Relaxed structures: P42/mnm GeO2(110) on F-43m CdS(110)

4 cells of GeO2(110) on 3 of CdS(110), with [001] along [001]; the film is strained by +1.9% and −0.1% in the plane and −0.5% along its normal. The learned potential PET-MAD placed the film on the substrate, for up to three pairs of terminations. DFT then relaxed up to 6 Å on each side of the interface, with the rest of the substrate held and the rest of the film rigid, and the same atoms of each slab alone.

The strained slab of P42/mnm GeO2(110) alone (48 Ge and 96 O atoms), relaxed in r2SCAN+rVV10:
144
Lattice="0 5.862 0 -12.4352 0 0 0 0 32" pbc="T T F"
O -7.238 2.047 7.029
O -1.016 2.047 7.029
O -7.241 4.977 7.022
O -1.023 4.977 7.023
O -11.502 0.587 8.119
O -9.198 0.585 8.124
Ge -7.24 0.579 8.073
O -5.284 0.586 8.12
O -2.981 0.584 8.123
Ge -1.023 0.579 8.075
O -11.5 3.514 8.118
O -9.201 3.516 8.124
Ge -7.243 3.514 8.074
O -5.289 3.514 8.122
O -2.977 3.516 8.126
Ge -1.022 3.514 8.075
Ge -10.351 2.049 8.397
Ge -4.132 2.051 8.396
Ge -10.353 4.983 8.394
Ge -4.134 4.979 8.395
O -7.248 2.045 9.45
O -1.033 2.046 9.451
O -7.246 4.978 9.454
O -1.028 4.976 9.455
O -4.131 2.049 10.182
O -10.35 2.051 10.182
O -10.355 4.979 10.18
O -4.136 4.981 10.181
Ge -7.245 2.049 11.307
Ge -1.029 2.051 11.307
Ge -7.243 4.98 11.309
Ge -1.028 4.984 11.308
O -12.238 0.588 11.367
Ge -10.354 0.584 11.409
O -8.469 0.583 11.368
O -6.02 0.585 11.361
Ge -4.137 0.584 11.41
O -2.254 0.588 11.361
O -12.239 3.518 11.366
Ge -10.355 3.515 11.411
O -8.471 3.515 11.37
O -6.019 3.514 11.363
Ge -4.135 3.515 11.41
O -2.251 3.518 11.362
O -10.355 2.049 12.56
O -4.137 2.049 12.56
O -10.355 4.98 12.56
O -4.137 4.98 12.56
O -7.245 2.049 13.248
O -1.027 2.049 13.248
O -7.245 4.98 13.248
O -1.027 4.98 13.248
O -11.561 0.579 14.453
O -9.147 0.589 14.451
Ge -7.245 0.584 14.453
O -5.343 0.579 14.453
O -2.929 0.589 14.451
Ge -1.028 0.584 14.453
Ge -10.354 2.048 14.453
Ge -4.136 2.048 14.453
O -11.561 3.51 14.453
O -9.147 3.52 14.451
Ge -7.245 3.515 14.453
O -5.343 3.51 14.453
O -2.929 3.52 14.451
Ge -1.028 3.515 14.453
Ge -10.354 4.979 14.453
Ge -4.136 4.979 14.453
O -7.246 2.049 15.657
O -1.028 2.049 15.657
O -7.246 4.98 15.657
O -1.028 4.98 15.657
O -10.354 2.049 16.345
O -4.136 2.049 16.345
O -10.354 4.98 16.345
O -4.136 4.98 16.345
O -12.256 0.589 17.547
Ge -10.354 0.584 17.549
O -8.452 0.579 17.549
O -6.038 0.589 17.547
Ge -4.136 0.584 17.549
O -2.235 0.579 17.549
Ge -7.245 2.048 17.549
Ge -1.028 2.048 17.549
O -12.256 3.52 17.547
Ge -10.354 3.515 17.549
O -8.452 3.51 17.549
O -6.038 3.52 17.547
Ge -4.136 3.515 17.549
O -2.235 3.51 17.549
Ge -7.245 4.979 17.549
Ge -1.028 4.979 17.549
O -10.355 2.049 18.753
O -4.137 2.049 18.753
O -10.355 4.98 18.753
O -4.137 4.98 18.753
O -7.245 2.049 19.441
O -1.027 2.049 19.441
O -7.245 4.98 19.441
O -1.027 4.98 19.441
O -11.579 0.583 20.64
O -9.131 0.583 20.638
Ge -7.247 0.583 20.588
O -5.362 0.583 20.64
O -2.913 0.583 20.638
Ge -1.029 0.583 20.588
O -11.579 3.514 20.64
O -9.131 3.514 20.638
Ge -7.247 3.514 20.588
O -5.362 3.514 20.64
O -2.913 3.514 20.638
Ge -1.029 3.514 20.588
Ge -10.355 2.048 20.693
Ge -4.137 2.048 20.693
Ge -10.355 4.979 20.693
Ge -4.137 4.979 20.693
O -7.248 2.049 21.822
O -1.03 2.049 21.822
O -7.248 4.98 21.822
O -1.03 4.98 21.822
O -10.355 2.048 22.554
O -4.137 2.048 22.554
O -10.355 4.979 22.554
O -4.137 4.979 22.554
Ge -7.247 2.049 23.613
Ge -1.029 2.049 23.613
Ge -7.247 4.98 23.613
Ge -1.029 4.98 23.613
O -12.313 0.585 23.899
Ge -10.355 0.584 23.923
O -8.397 0.585 23.9
O -6.096 0.585 23.899
Ge -4.137 0.584 23.923
O -2.18 0.585 23.9
O -12.313 3.516 23.899
Ge -10.355 3.515 23.923
O -8.397 3.515 23.9
O -6.096 3.516 23.899
Ge -4.137 3.515 23.923
O -2.18 3.515 23.9
O -10.356 2.05 24.981
O -4.138 2.05 24.981
O -10.356 4.981 24.981
O -4.138 4.981 24.981
